Relaxed point defects in Mo2GaC (P63/mmc)

Each is one defect in a periodic cell, named by the atoms that it adds and removes. Nearby atoms may have rearranged, and its site needn't be the most stable one. Unless it was free, the lattice is the bulk crystal's, which may come from another functional.

One interstitial C atom (C19Ga18Mo36), relaxed in r2SCAN with the lattice free:
73
Lattice="4.6181 7.9989 0 4.6181 -7.9989 0 0 0 -13.0041" pbc="T T T"
C 0.025 0.01 -12.98
C 3.057 0.01 -12.98
C 1.541 2.636 -12.98
Mo 4.616 -4.416 -11.882
Mo 3.105 -1.799 -11.882
Mo 6.159 -1.781 -11.882
Mo 4.648 0.873 -11.882
Mo 7.67 0.873 -11.882
Mo 3.084 3.583 -11.882
Mo 6.159 3.552 -11.876
Mo 4.595 6.199 -11.882
Mo 1.541 0.885 -11.774
Ga 4.388 -6.091 -9.76
Ga 6.159 -3.556 -9.76
Ga 3.097 -3.549 -9.76
Ga 1.541 -1.159 -9.76
Ga 4.622 -0.893 -9.76
Ga 7.696 -0.893 -9.76
C 1.541 0.885 -9.76
Ga 6.159 1.755 -9.76
Ga 3.312 1.908 -9.76
Ga 4.603 4.45 -9.76
Mo 1.541 0.885 -7.747
Mo 4.616 -4.416 -7.638
Mo 3.105 -1.799 -7.638
Mo 6.159 -1.781 -7.639
Mo 4.648 0.873 -7.638
Mo 7.67 0.873 -7.638
Mo 3.084 3.583 -7.638
Mo 6.159 3.552 -7.645
Mo 4.595 6.199 -7.638
C 4.636 -2.66 -6.468
C 7.682 -2.66 -6.468
C 0.025 0.01 -6.541
C 3.057 0.01 -6.541
C 6.159 -0.022 -6.468
C 1.541 2.636 -6.541
C 4.625 2.666 -6.498
C 7.694 2.666 -6.498
C 6.159 5.324 -6.498
Mo 4.621 -6.225 -5.375
Mo 1.541 -0.891 -5.375
Mo 3.079 1.773 -5.375
Mo 3.092 -3.552 -5.337
Mo 6.159 -3.594 -5.349
Mo 4.589 -0.874 -5.349
Mo 7.729 -0.874 -5.349
Mo 6.159 1.761 -5.337
Mo 4.608 4.447 -5.337
Ga 4.626 -4.475 -3.258
Ga 3.059 -1.761 -3.258
Ga 6.159 -1.781 -3.258
Ga 1.541 0.885 -3.258
Ga 4.592 0.894 -3.258
Ga 7.726 0.894 -3.258
Ga 3.074 3.523 -3.258
Ga 6.159 3.552 -3.258
Ga 4.641 6.238 -3.258
Mo 3.092 -3.552 -1.179
Mo 6.159 -3.594 -1.167
Mo 4.589 -0.874 -1.167
Mo 7.729 -0.874 -1.167
Mo 6.159 1.761 -1.179
Mo 4.608 4.447 -1.179
Mo 4.621 -6.225 -1.142
Mo 1.541 -0.891 -1.142
Mo 3.079 1.773 -1.142
C 4.636 -2.66 -0.049
C 7.682 -2.66 -0.049
C 6.159 -0.022 -0.049
C 4.625 2.666 -0.018
C 7.694 2.666 -0.018
C 6.159 5.324 -0.018
